Relaxed crystal structures

Nb12GaSn3 (Pmmm), relaxed in r2SCAN:
{"group": "Pmmm", "cell": {"a": 5.264, "b": 5.285, "c": 10.528}, "sites": [["Nb", "2i", 0.2627, 0, 0], ["Nb", "2j", 0.2474, 0, 0.5], ["Nb", "2r", 0, 0.5, 0.1208], ["Nb", "2r", 0, 0.5, 0.3725], ["Nb", "4v", 0.5, 0.2538, 0.2426], ["Ga", "1f", 0.5, 0.5, 0], ["Sn", "1h", 0.5, 0.5, 0.5], ["Sn", "2q", 0, 0, 0.2496]]}

NbNi5Cu2 (I4/mmm), relaxed in r2SCAN:
{"group": "I4/mmm", "cell": {"a": 5.225, "c": 6.793}, "sites": [["Nb", "2a", 0, 0, 0], ["Ni", "2b", 0, 0, 0.5], ["Cu", "4c", 0, 0.5, 0], ["Ni", "8f", 0.25, 0.25, 0.25]]}

NbNi5Cu2 (I4/mmm), relaxed in OFR2:
{"group": "I4/mmm", "cell": {"a": 5.202, "c": 6.795}, "sites": [["Nb", "2a", 0, 0, 0], ["Ni", "2b", 0, 0, 0.5], ["Cu", "4c", 0, 0.5, 0], ["Ni", "8f", 0.25, 0.25, 0.25]]}

Nb12RhSn3 (Pmmm), relaxed in r2SCAN:
{"group": "Pmmm", "cell": {"a": 5.242, "b": 5.262, "c": 10.578}, "sites": [["Nb", "2m", 0, 0.2568, 0], ["Nb", "2n", 0, 0.2429, 0.5], ["Nb", "2s", 0.5, 0, 0.1159], ["Nb", "2s", 0.5, 0, 0.3703], ["Nb", "4x", 0.2531, 0.5, 0.2432], ["Rh", "1f", 0.5, 0.5, 0], ["Sn", "1h", 0.5, 0.5, 0.5], ["Sn", "2q", 0, 0, 0.2505]]}

Nb2Pd8Pt (C2/m), relaxed in r2SCAN:
{"group": "C2/m", "cell": {"a": 14.237, "b": 3.927, "c": 6.235, "beta": 105.49}, "sites": [["Nb", "4i", 0.3631, 0, 0.8157], ["Pd", "4i", 0.0892, 0, 0.4484], ["Pd", "4i", 0.1816, 0, 0.9069], ["Pd", "4i", 0.269, 0, 0.364], ["Pd", "4i", 0.4539, 0, 0.261], ["Pt", "2a", 0, 0, 0]]}

Sc5NbRu6 (P-3m1), relaxed in r2SCAN:
{"group": "P-3m1", "cell": {"a": 4.502, "c": 11.039}, "sites": [["Nb", "1a", 0, 0, 0], ["Sc", "1b", 0, 0, 0.5], ["Sc", "2d", "1/3", "2/3", 0.334], ["Sc", "2d", "1/3", "2/3", 0.8311], ["Ru", "2c", 0, 0, 0.2406], ["Ru", "2d", "1/3", "2/3", 0.0766], ["Ru", "2d", "1/3", "2/3", 0.5847]]}
